Relaxed point defects in AlSc2Cu3O6 (R-3c)

Each is one defect in a periodic cell, named by the atoms that it adds and removes. Nearby atoms may have rearranged, and its site needn't be the most stable one. Unless it was free, the lattice is the bulk crystal's, which may come from another functional.

O in place of one Al atom (Al7Cu24O49Sc16, charge -4, atomic moments summing to 1 μB), loosely relaxed in r2SCAN:
96
Lattice="-10.7258 0 0 -5.3629 -9.2888 0 -5.3629 -3.0963 11.2954" pbc="T T T"
Sc -5.339 -3.092 0.013
Sc -10.711 -3.027 0.032
Sc -13.427 -7.753 0.053
Sc -7.938 -7.78 0.29
O -6.381 -4.62 0.949
O -3.486 -3.232 0.937
O -9.119 -9.397 0.966
O -11.476 -7.842 0.983
O -6.096 -7.561 1.027
O -14.218 -6.017 0.951
O -8.888 -5.991 0.96
O -11.751 -4.681 0.955
O -8.821 -3.204 0.978
O -6.154 -1.43 0.969
O -14.097 -9.312 1.108
O -11.746 -1.672 1.076
Cu -9.119 -9.538 2.802
Cu -11.504 -7.782 2.805
Cu -5.976 -7.639 2.816
Cu -14.359 -6.105 2.772
Cu -9.021 -5.976 2.79
Cu -6.314 -4.756 2.767
Cu -11.628 -4.739 2.782
Cu -8.818 -3.201 2.809
Cu -3.425 -3.108 2.759
Cu -6.249 -1.413 2.795
Cu -14.241 -9.353 2.875
Cu -11.715 -1.626 2.853
O -7.939 -7.931 2.995
O -11.488 -7.679 4.641
O -14.401 -6.171 4.617
O -9.122 -6.055 4.642
O -11.591 -4.812 4.631
O -6.224 -4.848 4.603
O -3.427 -3.057 4.603
O -8.804 -3.025 4.646
O -6.406 -1.504 4.631
O -9.012 -9.612 4.657
O -14.288 -9.481 4.697
O -5.944 -7.698 4.672
O -11.746 -1.504 4.677
Sc -8.02 -7.797 5.064
Sc -5.362 -3.129 5.412
Sc -13.388 -7.784 5.483
Sc -10.7 -3.116 5.474
Al -16.055 -6.229 5.625
Al -10.704 -6.213 5.623
Al -13.411 -1.595 5.631
Al -8.033 -1.586 5.635
Sc -13.392 -4.676 5.744
Sc -10.69 -9.321 5.834
Sc -8.037 -4.71 5.798
Sc -16.091 -9.302 5.875
O -9.802 -7.609 6.544
O -6.993 -6.32 6.539
O -9.7 -11.006 6.593
O -15.028 -10.937 6.649
O -18.038 -9.389 6.561
O -12.62 -9.429 6.634
O -12.344 -6.273 6.605
O -15.312 -4.763 6.561
O -9.962 -4.745 6.626
O -12.534 -2.978 6.61
O -7.143 -2.98 6.592
O -15.15 -7.589 6.652
Cu -9.702 -10.907 8.394
Cu -18.032 -9.235 8.406
Cu -9.653 -7.641 8.379
Cu -7.107 -6.393 8.377
Cu -12.466 -6.305 8.439
Cu -15.216 -4.751 8.387
Cu -9.972 -4.618 8.441
Cu -12.414 -3.018 8.442
Cu -7.2 -2.956 8.432
Cu -15.089 -10.99 8.491
Cu -12.667 -9.324 8.47
Cu -15.063 -7.622 8.469
O -9.642 -10.716 10.141
O -17.906 -9.137 10.237
O -9.637 -7.666 10.21
O -7.179 -6.331 10.208
O -15.123 -4.787 10.16
O -9.946 -4.54 10.246
O -7.318 -2.968 10.211
O -15.244 -10.966 10.308
O -12.62 -9.187 10.284
O -15.023 -7.731 10.274
O -12.535 -6.341 10.259
O -12.334 -3.067 10.261
Sc -10.697 -9.323 11.095
Sc -7.971 -4.599 11.139
Sc -16.052 -9.288 11.195
Al -18.735 -7.729 11.238
Sc -13.44 -4.599 11.221
Al -13.388 -7.734 11.259
Al -10.707 -3.097 11.26

Cu in place of one O atom (Al8Cu25O47Sc16, charge +1), loosely relaxed in r2SCAN:
96
Lattice="-10.7258 0 0 -5.3629 -9.2888 0 -5.3629 -3.0963 11.2954" pbc="T T T"
Sc -10.734 -3.132 0.026
Sc -8.094 -7.746 0.088
Sc -5.359 -3.13 0.096
Sc -13.382 -7.723 0.166
O -6.192 -7.894 0.932
O -9.089 -9.352 0.987
O -11.468 -7.836 1.001
O -8.913 -6.06 0.977
O -14.271 -6.044 1.004
O -11.76 -4.678 0.974
O -6.407 -4.706 0.988
O -8.849 -3.237 0.96
O -3.471 -3.216 0.989
O -11.59 -1.416 0.982
O -6.198 -1.437 0.977
Cu -9.831 -0.771 1.882
Cu -8.986 -9.426 2.82
Cu -6.075 -7.792 2.775
Cu -11.478 -7.704 2.833
Cu -14.316 -6.209 2.833
Cu -9.018 -6.089 2.805
Cu -6.298 -4.751 2.813
Cu -11.652 -4.729 2.807
Cu -3.435 -3.069 2.821
Cu -8.835 -3.04 2.785
Cu -11.938 -1.519 2.828
Cu -6.339 -1.41 2.809
Cu -13.653 -8.859 2.857
O -6.148 -7.61 4.606
O -9.072 -6.166 4.628
O -11.544 -4.756 4.637
O -6.165 -4.76 4.632
O -3.469 -2.961 4.65
O -8.853 -2.938 4.612
O -6.375 -1.498 4.64
O -14.182 -9.35 4.684
O -8.867 -9.417 4.651
O -11.521 -7.606 4.661
O -14.412 -6.179 4.663
O -11.777 -1.531 4.653
Al -13.392 -10.798 5.62
Sc -16.054 -9.271 5.623
Sc -8.018 -7.729 5.586
Al -16.071 -6.176 5.631
Al -10.702 -6.17 5.638
Sc -8.031 -4.623 5.637
Sc -10.711 -3.077 5.613
Sc -5.344 -3.075 5.591
Al -18.754 -10.821 5.675
Sc -10.698 -9.271 5.708
Sc -13.386 -7.722 5.701
Sc -13.388 -4.626 5.681
O -15.037 -10.831 6.622
O -17.935 -9.381 6.639
O -15.27 -7.591 6.636
O -9.86 -7.584 6.637
O -6.995 -6.185 6.609
O -15.263 -4.741 6.639
O -9.886 -4.74 6.621
O -7.205 -2.945 6.586
O -9.666 -10.846 6.667
O -12.55 -9.407 6.668
O -12.329 -6.163 6.656
O -12.557 -2.954 6.666
Cu -15.134 -10.934 8.449
Cu -7.099 -6.296 8.438
Cu -7.177 -2.997 8.402
Cu -9.686 -10.985 8.502
Cu -17.986 -9.296 8.473
Cu -12.609 -9.311 8.484
Cu -15.167 -7.642 8.455
Cu -9.758 -7.631 8.466
Cu -12.422 -6.258 8.476
Cu -9.932 -4.651 8.45
Cu -15.254 -4.602 8.47
Cu -12.508 -2.994 8.504
O -7.098 -3.082 10.226
O -15.26 -11.003 10.281
O -17.998 -9.212 10.317
O -12.619 -9.203 10.306
O -15.049 -7.718 10.277
O -9.689 -7.73 10.299
O -12.553 -6.357 10.302
O -7.204 -6.348 10.275
O -9.96 -4.557 10.283
O -15.288 -4.488 10.324
O -9.824 -11.04 10.361
O -12.418 -3.056 10.351
Al -5.513 -3.073 11.097
Sc -16.092 -9.297 11.167
Sc -10.732 -9.301 11.209
Sc -13.367 -4.7 11.186
Sc -8.097 -4.674 11.17
Al -13.41 -7.772 11.285
Al -8.048 -7.751 11.291
Al -10.735 -3.113 11.293

Cu in place of one O atom (Al8Cu25O47Sc16, charge +3), loosely relaxed in r2SCAN:
96
Lattice="-10.7258 0 0 -5.3629 -9.2888 0 -5.3629 -3.0963 11.2954" pbc="T T T"
Sc -8.079 -7.752 0.108
Sc -10.712 -3.089 0.108
Sc -5.325 -3.137 0.133
O -8.774 -3.174 0.944
O -11.605 -1.371 0.949
O -9.11 -9.353 0.978
O -6.137 -7.93 0.97
O -11.504 -7.814 0.95
O -14.207 -6.084 0.981
O -8.889 -6.042 0.979
O -11.735 -4.677 0.971
O -6.382 -4.717 1.001
O -3.441 -3.207 0.99
O -6.274 -1.416 0.955
Cu -9.017 -9.427 2.804
Cu -6.07 -7.874 2.805
Cu -11.297 -7.555 2.766
Cu -14.279 -6.214 2.814
Cu -9.037 -6.073 2.799
Cu -11.66 -4.762 2.797
Cu -6.299 -4.728 2.824
Cu -8.78 -3.09 2.767
Cu -3.46 -3.071 2.814
Cu -11.975 -1.468 2.761
Cu -6.368 -1.447 2.782
Cu -15.142 -10.096 2.989
Cu -13.247 -8.676 3.086
O -14.247 -9.397 4.58
O -8.919 -9.429 4.629
O -11.557 -7.623 4.608
O -6.167 -7.639 4.621
O -14.437 -6.198 4.646
O -9.105 -6.166 4.614
O -11.575 -4.77 4.618
O -6.195 -4.773 4.639
O -8.869 -2.963 4.587
O -3.515 -2.97 4.634
O -11.802 -1.523 4.6
O -6.411 -1.511 4.613
Sc -8.064 -7.731 5.553
Al -10.732 -6.176 5.621
Al -5.374 -6.187 5.627
Sc -10.743 -3.095 5.578
Sc -5.375 -3.092 5.606
Al -8.049 -1.551 5.616
Al -2.713 -1.545 5.637
Sc -16.132 -9.275 5.73
Sc -10.732 -9.285 5.71
Sc -13.42 -7.702 5.749
Sc -13.423 -4.625 5.658
Sc -8.055 -4.646 5.674
O -15.056 -10.839 6.595
O -17.997 -9.397 6.606
O -12.625 -9.415 6.632
O -15.286 -7.602 6.65
O -9.904 -7.592 6.625
O -12.358 -6.177 6.625
O -7.023 -6.215 6.61
O -9.927 -4.743 6.613
O -7.234 -2.955 6.584
O -12.579 -2.946 6.62
O -9.703 -10.855 6.669
O -15.281 -4.757 6.656
Cu -15.12 -10.928 8.435
Cu -18.02 -9.26 8.422
Cu -12.384 -6.33 8.437
Cu -7.091 -6.289 8.442
Cu -9.962 -4.661 8.445
Cu -12.499 -2.983 8.45
Cu -7.199 -2.981 8.396
Cu -9.707 -11.017 8.512
Cu -12.644 -9.329 8.469
Cu -15.144 -7.613 8.471
Cu -9.772 -7.632 8.465
Cu -15.272 -4.582 8.498
O -17.936 -9.13 10.246
O -7.123 -3.057 10.215
O -15.239 -10.982 10.274
O -12.593 -9.229 10.307
O -15.009 -7.658 10.293
O -9.666 -7.737 10.309
O -12.471 -6.429 10.257
O -7.161 -6.325 10.28
O -9.985 -4.568 10.283
O -12.39 -3.061 10.291
O -9.826 -11.083 10.39
O -15.255 -4.446 10.383
Sc -13.301 -4.783 10.983
Sc -16.028 -9.251 11.142
Sc -8.101 -4.671 11.119
Al -5.573 -3.1 11.114
Sc -18.668 -10.716 11.199
Sc -10.71 -9.308 11.226
Al -13.37 -7.779 11.279
Al -18.743 -7.721 11.289
Al -10.732 -3.104 11.272

Cu in place of one O atom (Al8Cu25O47Sc16, charge -1), loosely relaxed in r2SCAN:
96
Lattice="-10.7258 0 0 -5.3629 -9.2888 0 -5.3629 -3.0963 11.2954" pbc="T T T"
Al -5.391 -0.018 0.003
Sc -8.096 -7.761 0.13
Sc -10.754 -3.162 0.08
Sc -5.394 -3.142 0.15
Sc -13.406 -7.736 0.405
O -8.846 -3.29 0.949
O -9.097 -9.383 0.989
O -6.193 -7.897 0.954
O -11.394 -7.825 0.957
O -8.94 -6.072 0.962
O -14.357 -5.971 0.981
O -11.786 -4.711 0.979
O -6.433 -4.742 0.982
O -3.487 -3.202 0.995
O -11.686 -1.461 0.983
O -6.238 -1.437 0.984
Cu -9.806 -0.986 1.884
Cu -9.013 -9.462 2.828
Cu -5.971 -7.827 2.792
Cu -11.759 -7.632 2.826
Cu -14.055 -6.492 2.836
Cu -9.05 -6.069 2.798
Cu -11.717 -4.821 2.817
Cu -6.367 -4.752 2.814
Cu -8.788 -3.119 2.788
Cu -3.432 -3.058 2.832
Cu -11.971 -1.495 2.84
Cu -6.401 -1.38 2.815
Cu -13.819 -8.843 2.85
O -6.118 -7.621 4.62
O -9.054 -6.136 4.632
O -11.572 -4.774 4.65
O -6.207 -4.748 4.636
O -8.84 -2.981 4.621
O -14.284 -9.464 4.684
O -8.892 -9.435 4.664
O -11.375 -7.627 4.693
O -14.459 -6.016 4.676
O -3.455 -2.963 4.669
O -11.788 -1.504 4.668
O -6.389 -1.476 4.65
Sc -13.383 -7.7 5.332
Sc -8.014 -7.735 5.514
Sc -10.728 -3.081 5.545
Sc -5.349 -3.058 5.542
Al -13.409 -10.806 5.632
Al -5.338 -6.157 5.632
Al -18.763 -10.819 5.691
Sc -16.042 -9.264 5.733
Al -10.694 -6.182 5.653
Sc -8.033 -4.626 5.698
Sc -10.721 -9.248 5.789
Sc -13.406 -4.642 5.779
O -15.053 -10.894 6.639
O -12.614 -9.363 6.624
O -15.205 -7.563 6.597
O -12.346 -6.223 6.624
O -6.988 -6.211 6.612
O -9.916 -4.734 6.63
O -7.196 -2.929 6.606
O -9.673 -10.861 6.696
O -17.965 -9.369 6.659
O -9.797 -7.565 6.66
O -15.32 -4.697 6.668
O -12.542 -2.932 6.689
Cu -12.664 -9.271 8.446
Cu -15.107 -7.622 8.42
Cu -12.448 -6.346 8.446
Cu -7.094 -6.324 8.441
Cu -7.152 -2.985 8.424
Cu -15.117 -10.998 8.451
Cu -9.669 -11.009 8.541
Cu -18.04 -9.316 8.495
Cu -9.745 -7.594 8.475
Cu -9.971 -4.653 8.458
Cu -15.335 -4.607 8.488
Cu -12.519 -2.945 8.533
O -7.081 -3.084 10.248
O -15.225 -11.038 10.264
O -18.039 -9.224 10.331
O -12.641 -9.227 10.281
O -15.068 -7.722 10.25
O -9.726 -7.686 10.291
O -12.561 -6.382 10.283
O -7.215 -6.374 10.275
O -10.006 -4.572 10.29
O -15.338 -4.537 10.33
O -9.811 -11.075 10.402
O -12.448 -3.047 10.379
Sc -16.13 -9.335 11.11
Sc -13.401 -4.7 11.143
Sc -8.116 -4.688 11.132
Sc -10.718 -9.322 11.176
Al -5.498 -3.102 11.167
Al -13.427 -7.799 11.26
Al -8.083 -7.765 11.292

Cu in place of one O atom (Al8Cu25O47Sc16, charge -3), loosely relaxed in r2SCAN:
96
Lattice="-10.7258 0 0 -5.3629 -9.2888 0 -5.3629 -3.0963 11.2954" pbc="T T T"
Sc -8.103 -7.807 0.071
Sc -10.745 -3.16 0.099
Sc -5.384 -3.191 0.108
Sc -13.464 -7.885 0.532
O -6.291 -7.861 0.916
O -8.953 -6.134 0.95
O -11.752 -1.534 0.92
O -6.133 -1.534 0.943
O -9.093 -9.418 0.952
O -11.386 -7.872 0.98
O -14.328 -6.011 0.992
O -6.425 -4.777 0.983
O -11.793 -4.747 0.974
O -8.86 -3.368 0.953
O -3.477 -3.265 0.959
Cu -9.362 -0.611 1.873
Cu -6.996 -0.98 2.665
Cu -8.972 -9.4 2.785
Cu -16.214 -8.174 2.752
Cu -11.529 -7.714 2.844
Cu -9.122 -6.144 2.777
Cu -11.707 -4.776 2.815
Cu -6.272 -4.769 2.794
Cu -3.374 -3.149 2.802
Cu -8.811 -2.966 2.759
Cu -11.637 -1.379 2.783
Cu -14.333 -6.087 2.858
Cu -13.814 -8.395 3.18
O -8.824 -9.379 4.619
O -6.23 -7.473 4.6
O -9.078 -6.149 4.612
O -6.142 -4.693 4.611
O -8.86 -2.888 4.608
O -3.462 -2.919 4.64
O -11.768 -1.563 4.639
O -6.369 -1.48 4.611
O -11.513 -7.535 4.718
O -14.407 -6.107 4.731
O -11.53 -4.713 4.652
O -14.106 -9.322 4.868
Sc -16.051 -9.196 5.362
Sc -8.027 -4.584 5.521
Sc -10.694 -9.239 5.575
Sc -7.988 -7.693 5.616
Al -10.686 -6.135 5.645
Al -5.363 -6.124 5.63
Sc -5.341 -3.002 5.57
Al -18.735 -10.783 5.664
Al -13.352 -10.781 5.662
Sc -13.388 -4.578 5.661
Sc -10.703 -3.021 5.671
Sc -13.373 -7.682 5.839
O -15.034 -10.801 6.621
O -17.9 -9.358 6.611
O -15.309 -7.552 6.624
O -9.849 -7.561 6.627
O -7.014 -6.086 6.614
O -15.276 -4.68 6.637
O -9.845 -4.715 6.597
O -7.204 -2.941 6.59
O -9.652 -10.789 6.659
O -12.448 -9.391 6.707
O -12.303 -6.079 6.693
O -12.566 -2.915 6.693
Cu -15.178 -10.963 8.423
Cu -9.768 -7.669 8.443
Cu -15.221 -7.645 8.444
Cu -7.1 -6.27 8.432
Cu -9.898 -4.65 8.42
Cu -7.12 -3.048 8.412
Cu -9.674 -10.956 8.528
Cu -17.995 -9.35 8.464
Cu -12.533 -9.301 8.5
Cu -12.413 -6.299 8.496
Cu -15.32 -4.629 8.469
Cu -12.539 -2.931 8.55
O -15.275 -11.073 10.233
O -9.987 -4.608 10.233
O -7.054 -3.138 10.23
O -18.047 -9.281 10.309
O -12.647 -9.247 10.297
O -15.088 -7.78 10.258
O -9.715 -7.765 10.258
O -12.566 -6.457 10.298
O -7.206 -6.433 10.25
O -15.325 -4.602 10.303
O -9.827 -11.102 10.39
O -12.452 -3.081 10.394
Sc -16.166 -9.378 11.119
Sc -8.107 -4.736 11.109
Sc -10.735 -9.394 11.195
Sc -13.387 -4.738 11.2
Al -18.802 -7.823 11.253
Al -13.442 -7.846 11.278
Al -10.754 -3.177 11.284
Al -5.471 -3.162 11.26

Cu in place of one O atom (Al8Cu25O47Sc16, charge -2, atomic moments summing to 0.6 μB), loosely relaxed in r2SCAN:
96
Lattice="-10.7258 0 0 -5.3629 -9.2888 0 -5.3629 -3.0963 11.2954" pbc="T T T"
Al -2.725 -4.68 0.005
Sc -8.087 -7.763 0.124
Sc -10.748 -3.164 0.06
Sc -5.401 -3.139 0.12
Sc -13.437 -7.774 0.413
O -6.188 -7.881 0.945
O -8.863 -3.328 0.942
O -9.086 -9.382 0.984
O -11.397 -7.849 0.966
O -8.938 -6.083 0.964
O -14.367 -5.979 0.987
O -11.792 -4.71 0.981
O -6.438 -4.732 0.969
O -3.492 -3.205 0.99
O -11.679 -1.47 0.978
O -6.205 -1.445 0.985
Cu -9.797 -0.942 1.879
Cu -8.998 -9.467 2.822
Cu -5.954 -7.821 2.783
Cu -11.742 -7.637 2.83
Cu -14.057 -6.532 2.838
Cu -9.039 -6.05 2.799
Cu -11.715 -4.815 2.818
Cu -6.39 -4.753 2.801
Cu -8.807 -3.045 2.791
Cu -3.418 -3.047 2.824
Cu -11.927 -1.517 2.841
Cu -6.463 -1.377 2.812
Cu -13.774 -8.877 2.89
O -6.114 -7.623 4.616
O -9.056 -6.133 4.633
O -6.213 -4.753 4.626
O -14.288 -9.458 4.727
O -8.891 -9.431 4.658
O -11.377 -7.622 4.699
O -14.459 -6.011 4.678
O -11.573 -4.776 4.652
O -8.835 -2.984 4.652
O -3.446 -2.968 4.662
O -11.79 -1.498 4.679
O -6.399 -1.474 4.654
Sc -13.388 -7.697 5.336
Sc -8.013 -7.734 5.5
Sc -10.725 -3.078 5.538
Sc -5.349 -3.057 5.512
Al -5.341 -6.155 5.623
Al -18.763 -10.818 5.686
Al -13.41 -10.807 5.651
Sc -16.044 -9.262 5.745
Al -10.695 -6.18 5.656
Sc -8.035 -4.623 5.697
Sc -10.723 -9.249 5.789
Sc -13.407 -4.639 5.784
O -12.608 -9.363 6.632
O -15.212 -7.552 6.599
O -12.346 -6.22 6.63
O -6.989 -6.213 6.608
O -9.92 -4.737 6.63
O -7.182 -2.931 6.613
O -15.058 -10.897 6.654
O -9.675 -10.863 6.661
O -17.975 -9.365 6.659
O -9.792 -7.566 6.653
O -15.329 -4.691 6.652
O -12.545 -2.93 6.69
Cu -15.129 -7.62 8.42
Cu -7.088 -6.327 8.439
Cu -7.119 -2.987 8.431
Cu -15.127 -11.001 8.461
Cu -9.703 -10.897 8.512
Cu -18.078 -9.316 8.5
Cu -12.615 -9.276 8.451
Cu -9.748 -7.657 8.469
Cu -12.46 -6.319 8.454
Cu -9.97 -4.65 8.456
Cu -15.35 -4.644 8.474
Cu -12.512 -2.952 8.537
O -15.081 -7.756 10.244
O -15.226 -11.037 10.271
O -18.049 -9.237 10.339
O -12.648 -9.222 10.282
O -9.719 -7.679 10.289
O -12.583 -6.357 10.286
O -7.22 -6.382 10.273
O -15.339 -4.565 10.306
O -9.986 -4.567 10.283
O -7.057 -3.086 10.253
O -9.824 -11.042 10.355
O -12.439 -3.061 10.379
Sc -16.143 -9.35 11.139
Sc -8.098 -4.687 11.148
Sc -10.716 -9.318 11.154
Sc -13.426 -4.67 11.247
Al -5.447 -3.095 11.162
Al -13.435 -7.798 11.253
Al -10.749 -3.119 11.294

Cu in place of one O atom (Al8Cu25O47Sc16, charge -4, atomic moments summing to 0.7 μB), loosely relaxed in r2SCAN:
96
Lattice="-10.7258 0 0 -5.3629 -9.2888 0 -5.3629 -3.0963 11.2954" pbc="T T T"
Sc -8.09 -7.807 0.068
Sc -10.74 -3.163 0.089
Sc -5.382 -3.184 0.098
Sc -13.465 -7.878 0.514
O -6.281 -7.849 0.91
O -8.948 -6.141 0.946
O -8.88 -3.402 0.946
O -11.741 -1.551 0.907
O -9.081 -9.411 0.952
O -11.384 -7.879 0.976
O -14.331 -6.002 0.976
O -11.794 -4.753 0.972
O -6.426 -4.769 0.976
O -3.476 -3.266 0.961
O -6.107 -1.534 0.961
Cu -9.376 -0.59 1.873
Cu -7.038 -1.015 2.675
Cu -8.945 -9.396 2.783
Cu -16.23 -8.18 2.755
Cu -11.55 -7.707 2.84
Cu -9.124 -6.145 2.774
Cu -11.708 -4.779 2.818
Cu -6.267 -4.765 2.789
Cu -3.374 -3.168 2.807
Cu -8.869 -2.862 2.76
Cu -11.528 -1.361 2.796
Cu -14.317 -6.1 2.853
Cu -13.818 -8.398 3.183
O -8.818 -9.379 4.616
O -6.24 -7.456 4.603
O -9.083 -6.158 4.612
O -6.145 -4.689 4.607
O -8.875 -2.897 4.644
O -3.471 -2.924 4.645
O -6.369 -1.489 4.619
O -11.504 -7.532 4.718
O -14.419 -6.079 4.734
O -11.53 -4.715 4.659
O -11.789 -1.606 4.665
O -14.098 -9.33 4.877
Sc -16.058 -9.214 5.302
Sc -8.038 -4.58 5.493
Sc -10.695 -9.24 5.556
Sc -7.985 -7.694 5.624
Al -5.367 -6.12 5.631
Sc -5.347 -3.007 5.58
Al -18.737 -10.79 5.668
Al -13.357 -10.785 5.673
Al -10.688 -6.14 5.651
Sc -13.39 -4.579 5.66
Sc -10.703 -3.021 5.696
Sc -13.383 -7.678 5.801
O -15.038 -10.791 6.633
O -9.656 -10.782 6.646
O -17.899 -9.36 6.606
O -15.315 -7.556 6.605
O -9.849 -7.57 6.626
O -7.017 -6.079 6.614
O -15.285 -4.678 6.645
O -9.848 -4.733 6.607
O -7.206 -2.945 6.599
O -12.443 -9.386 6.701
O -12.309 -6.087 6.693
O -12.586 -2.925 6.717
Cu -15.182 -10.951 8.429
Cu -15.226 -7.664 8.423
Cu -9.772 -7.681 8.44
Cu -7.1 -6.263 8.43
Cu -9.896 -4.66 8.426
Cu -7.108 -3.055 8.417
Cu -9.687 -10.905 8.513
Cu -17.99 -9.348 8.458
Cu -12.511 -9.292 8.493
Cu -12.422 -6.291 8.499
Cu -15.322 -4.65 8.473
Cu -12.552 -2.947 8.569
O -15.269 -11.074 10.236
O -15.09 -7.801 10.237
O -7.209 -6.436 10.244
O -9.975 -4.604 10.237
O -7.039 -3.137 10.234
O -18.042 -9.278 10.302
O -12.647 -9.241 10.289
O -9.713 -7.755 10.253
O -12.572 -6.44 10.302
O -15.309 -4.613 10.301
O -9.832 -11.079 10.362
O -12.446 -3.096 10.406
Sc -16.161 -9.381 11.124
Sc -8.09 -4.736 11.13
Sc -10.735 -9.387 11.188
Al -8.074 -7.818 11.25
Al -13.446 -7.844 11.268
Sc -13.392 -4.731 11.293
Al -10.749 -3.18 11.289
Al -5.437 -3.157 11.256

Cu in place of one Sc atom (Al8Cu25O48Sc15, charge -1, atomic moments summing to 1 μB), relaxed in r2SCAN:
96
Lattice="-10.7258 0 0 -5.3629 -9.2888 0 -5.3629 -3.0963 11.2954" pbc="T T T"
Al -10.738 -9.275 0.015
Sc -13.338 -7.712 0.034
Sc -10.704 -3.191 -0.001
Sc -5.349 -3.096 0.042
Sc -8.12 -7.684 0.051
O -14.447 -9.295 0.989
O -9.08 -9.307 0.991
O -11.573 -7.956 1.049
O -6.191 -7.863 0.988
O -14.245 -6.062 0.993
O -8.841 -6.021 1.012
O -11.74 -4.743 0.961
O -6.382 -4.658 0.989
O -8.841 -3.202 0.999
O -3.458 -3.224 0.987
O -11.543 -1.441 0.981
O -6.196 -1.438 0.996
Cu -14.359 -9.388 2.816
Cu -9.006 -9.387 2.818
Cu -11.522 -7.792 2.848
Cu -6.151 -7.751 2.812
Cu -14.352 -6.089 2.817
Cu -8.978 -6.057 2.823
Cu -11.657 -4.806 2.791
Cu -6.319 -4.742 2.817
Cu -8.817 -3.094 2.825
Cu -3.453 -3.113 2.813
Cu -11.66 -1.456 2.806
Cu -6.316 -1.448 2.825
O -8.9 -9.433 4.649
O -6.16 -7.63 4.644
O -14.446 -6.165 4.647
O -11.569 -4.787 4.635
O -3.481 -2.986 4.645
O -11.764 -1.527 4.639
O -14.253 -9.435 4.652
O -11.519 -7.631 4.671
O -9.085 -6.158 4.656
O -6.214 -4.785 4.652
O -8.84 -2.984 4.66
O -6.404 -1.519 4.66
Sc -13.409 -7.742 5.567
Sc -8.046 -7.744 5.554
Al -10.726 -6.191 5.647
Al -5.363 -6.195 5.639
Sc -10.725 -3.097 5.565
Sc -5.365 -3.097 5.567
Al -2.682 -1.55 5.636
Sc -16.09 -9.293 5.712
Sc -10.727 -9.291 5.737
Sc -13.407 -4.646 5.711
Sc -8.047 -4.644 5.733
Al -8.05 -1.55 5.656
O -9.684 -10.872 6.638
O -17.973 -9.404 6.621
O -12.617 -9.401 6.64
O -15.247 -7.605 6.624
O -9.873 -7.599 6.639
O -12.37 -6.216 6.637
O -7.005 -6.227 6.632
O -15.291 -4.757 6.632
O -9.936 -4.753 6.642
O -12.561 -2.958 6.627
O -7.198 -2.956 6.645
O -15.06 -10.862 6.657
Cu -15.198 -10.882 8.5
Cu -9.772 -10.945 8.473
Cu -17.999 -9.279 8.451
Cu -12.631 -9.28 8.47
Cu -15.09 -7.637 8.452
Cu -9.763 -7.647 8.47
Cu -12.455 -6.286 8.472
Cu -7.091 -6.305 8.464
Cu -15.306 -4.645 8.467
Cu -9.952 -4.625 8.475
Cu -12.449 -3.007 8.461
Cu -7.089 -2.99 8.478
O -9.882 -10.98 10.298
O -15.322 -10.908 10.331
O -18.011 -9.168 10.26
O -12.585 -9.17 10.293
O -14.974 -7.673 10.258
O -9.691 -7.726 10.296
O -12.544 -6.311 10.301
O -7.207 -6.33 10.291
O -15.287 -4.537 10.293
O -9.908 -4.506 10.302
O -12.367 -3.096 10.286
O -7.017 -3.06 10.302
Sc -10.721 -9.311 11.248
Cu -16.128 -9.307 11.272
Al -18.753 -7.765 11.272
Al -13.407 -7.739 11.287
Sc -13.418 -4.636 11.256
Sc -8.017 -4.633 11.251
Al -16.089 -3.1 11.292

Cu in place of one Al atom (Al7Cu25O48Sc16, charge -1, atomic moments summing to 1 μB), loosely relaxed in r2SCAN:
96
Lattice="-10.7258 0 0 -5.3629 -9.2888 0 -5.3629 -3.0963 11.2954" pbc="T T T"
Sc -8.03 -7.757 0.023
Al -13.406 -4.646 0
Al -8.043 -4.646 0
Sc -5.371 -3.102 0.042
Cu -10.724 -0.002 0
Al -5.362 -0.002 0.001
Sc -13.405 -7.736 0.053
Sc -10.73 -3.08 0.076
O -9.089 -9.306 0.995
O -11.506 -7.85 0.998
O -6.186 -7.821 1.007
O -8.876 -6.058 0.994
O -14.248 -6.046 1.001
O -11.767 -4.677 1.002
O -6.403 -4.663 0.989
O -8.843 -3.223 1.008
O -3.512 -3.235 0.991
O -6.178 -1.423 0.994
O -14.215 -9.3 1.083
O -11.683 -1.594 1.079
Cu -9.008 -9.386 2.819
Cu -11.51 -7.757 2.825
Cu -6.144 -7.733 2.825
Cu -14.351 -6.08 2.826
Cu -8.972 -6.096 2.819
Cu -6.326 -4.764 2.812
Cu -11.692 -4.732 2.829
Cu -8.824 -3.113 2.831
Cu -3.453 -3.115 2.816
Cu -6.306 -1.434 2.818
Cu -14.244 -9.368 2.876
Cu -11.718 -1.55 2.873
O -8.879 -9.426 4.647
O -9.084 -6.17 4.648
O -6.207 -4.797 4.642
O -3.466 -2.99 4.646
O -6.405 -1.512 4.645
O -14.259 -9.427 4.696
O -11.53 -7.625 4.656
O -6.152 -7.641 4.663
O -14.443 -6.167 4.658
O -11.57 -4.784 4.66
O -8.852 -2.985 4.658
O -11.757 -1.514 4.694
Sc -5.361 -3.1 5.541
Sc -13.407 -7.736 5.589
Sc -8.047 -7.742 5.572
Al -16.087 -6.194 5.648
Al -10.724 -6.194 5.648
Sc -10.727 -3.1 5.59
Al -13.406 -1.549 5.648
Al -8.043 -1.549 5.648
Sc -10.721 -9.285 5.706
Sc -8.043 -4.653 5.706
Sc -13.407 -4.645 5.723
Sc -16.086 -9.29 5.755
O -9.691 -10.873 6.602
O -17.982 -9.397 6.649
O -12.596 -9.402 6.638
O -9.88 -7.603 6.639
O -12.366 -6.216 6.647
O -7.006 -6.222 6.636
O -9.92 -4.762 6.64
O -15.299 -4.748 6.635
O -12.569 -2.961 6.648
O -7.19 -2.961 6.6
O -15.043 -10.876 6.653
O -15.242 -7.591 6.654
Cu -9.729 -10.838 8.423
Cu -7.209 -3.022 8.42
Cu -15.143 -10.954 8.48
Cu -17.997 -9.273 8.479
Cu -12.626 -9.273 8.465
Cu -9.758 -7.659 8.469
Cu -15.122 -7.623 8.484
Cu -12.478 -6.291 8.476
Cu -7.099 -6.307 8.469
Cu -15.306 -4.656 8.473
Cu -9.939 -4.628 8.472
Cu -12.439 -3.001 8.476
O -9.766 -10.795 10.217
O -7.235 -3.088 10.213
O -15.271 -10.965 10.304
O -17.939 -9.153 10.303
O -12.607 -9.165 10.287
O -15.046 -7.724 10.307
O -9.683 -7.711 10.296
O -12.574 -6.329 10.301
O -7.203 -6.342 10.294
O -15.263 -4.568 10.291
O -9.942 -4.537 10.298
O -12.36 -3.081 10.3
Sc -10.721 -9.31 11.221
Sc -8.043 -4.653 11.243
Sc -16.081 -9.285 11.254
Sc -13.417 -4.63 11.273
